Relaxed structures from a DFT study of RuCpEt(CO)2 adsorbed on bare Co(0001)

They can include metastable forms and reference structures, such as a clean host or a free molecule. Learned potentials proposed many of the starting structures, and made any amorphous part.

A slab (Co112, net moment 186.6 μB), relaxed in rev-vdW-DF2 with the first 56 atoms held:
112
Lattice="13.0856 0 0 -6.5428 11.3324 0 0 0 27.1053" pbc="T T F"
Co 3.738 0.539 5.019
Co 10.282 0.539 5.019
Co -0.468 1.349 5.019
Co 6.076 1.349 5.019
Co 1.869 2.158 5.019
Co 8.413 2.158 5.019
Co 4.206 2.969 5.019
Co 10.749 2.969 5.019
Co 0 3.778 5.019
Co 6.542 3.778 5.019
Co 2.337 4.587 5.019
Co 8.879 4.587 5.019
Co -1.869 5.396 5.019
Co 4.673 5.396 5.019
Co 0.468 6.206 5.019
Co 7.01 6.206 5.019
Co -3.739 7.015 5.019
Co 2.804 7.015 5.019
Co -1.402 7.824 5.019
Co 5.141 7.824 5.019
Co 0.935 8.634 5.019
Co 7.477 8.634 5.019
Co -3.272 9.444 5.019
Co 3.272 9.444 5.019
Co -0.935 10.253 5.019
Co 5.608 10.253 5.019
Co -5.141 11.063 5.019
Co 1.402 11.063 5.019
Co 5.141 0.27 7.028
Co 11.683 0.27 7.028
Co 0.935 1.079 7.028
Co 7.477 1.079 7.028
Co 3.272 1.888 7.028
Co 9.814 1.888 7.028
Co -0.935 2.698 7.028
Co 5.608 2.698 7.028
Co 1.402 3.508 7.028
Co 7.945 3.508 7.028
Co 3.738 4.317 7.028
Co 10.282 4.317 7.028
Co -0.468 5.127 7.028
Co 6.076 5.127 7.028
Co 1.869 5.936 7.028
Co 8.413 5.936 7.028
Co -2.337 6.745 7.028
Co 4.206 6.745 7.028
Co 0 7.555 7.028
Co 6.542 7.555 7.028
Co -4.206 8.364 7.028
Co 2.337 8.364 7.028
Co -1.869 9.174 7.028
Co 4.673 9.174 7.028
Co 0.468 9.984 7.028
Co 7.01 9.984 7.028
Co -3.739 10.793 7.028
Co 2.804 10.793 7.028
Co 3.746 0.54 9.076
Co 10.289 0.54 9.075
Co -0.46 1.35 9.074
Co 6.083 1.35 9.075
Co 1.876 2.16 9.075
Co 8.419 2.159 9.074
Co 4.214 2.969 9.075
Co 10.756 2.969 9.075
Co 0.007 3.779 9.075
Co 6.55 3.779 9.074
Co 2.344 4.588 9.075
Co 8.887 4.588 9.077
Co -1.863 5.397 9.079
Co 4.681 5.398 9.075
Co 0.474 6.206 9.075
Co 7.019 6.207 9.076
Co -3.732 7.017 9.079
Co 2.811 7.016 9.075
Co -1.396 7.824 9.077
Co 5.149 7.825 9.075
Co 0.941 8.635 9.075
Co 7.485 8.635 9.076
Co -3.265 9.445 9.077
Co 3.279 9.444 9.075
Co -0.928 10.254 9.075
Co 5.615 10.254 9.074
Co -5.133 11.064 9.076
Co 1.409 11.063 9.075
Co 5.147 0.272 11.018
Co 11.689 0.272 11.017
Co 0.941 1.083 11.018
Co 7.484 1.08 11.017
Co 3.278 1.893 11.018
Co 9.82 1.889 11.018
Co -0.928 2.7 11.018
Co 5.614 2.7 11.017
Co 1.409 3.51 11.018
Co 7.951 3.508 11.018
Co 3.745 4.32 11.018
Co 10.288 4.317 11.021
Co -0.461 5.128 11.02
Co 6.082 5.128 11.018
Co 1.876 5.938 11.018
Co 8.418 5.937 11.021
Co -2.331 6.747 11.022
Co 4.213 6.748 11.018
Co 0.006 7.556 11.018
Co 6.548 7.557 11.018
Co -4.201 8.369 11.02
Co 2.343 8.366 11.018
Co -1.863 9.177 11.019
Co 4.679 9.176 11.018
Co 0.473 9.985 11.018
Co 7.015 9.987 11.018
Co -3.732 10.797 11.02
Co 2.81 10.794 11.018
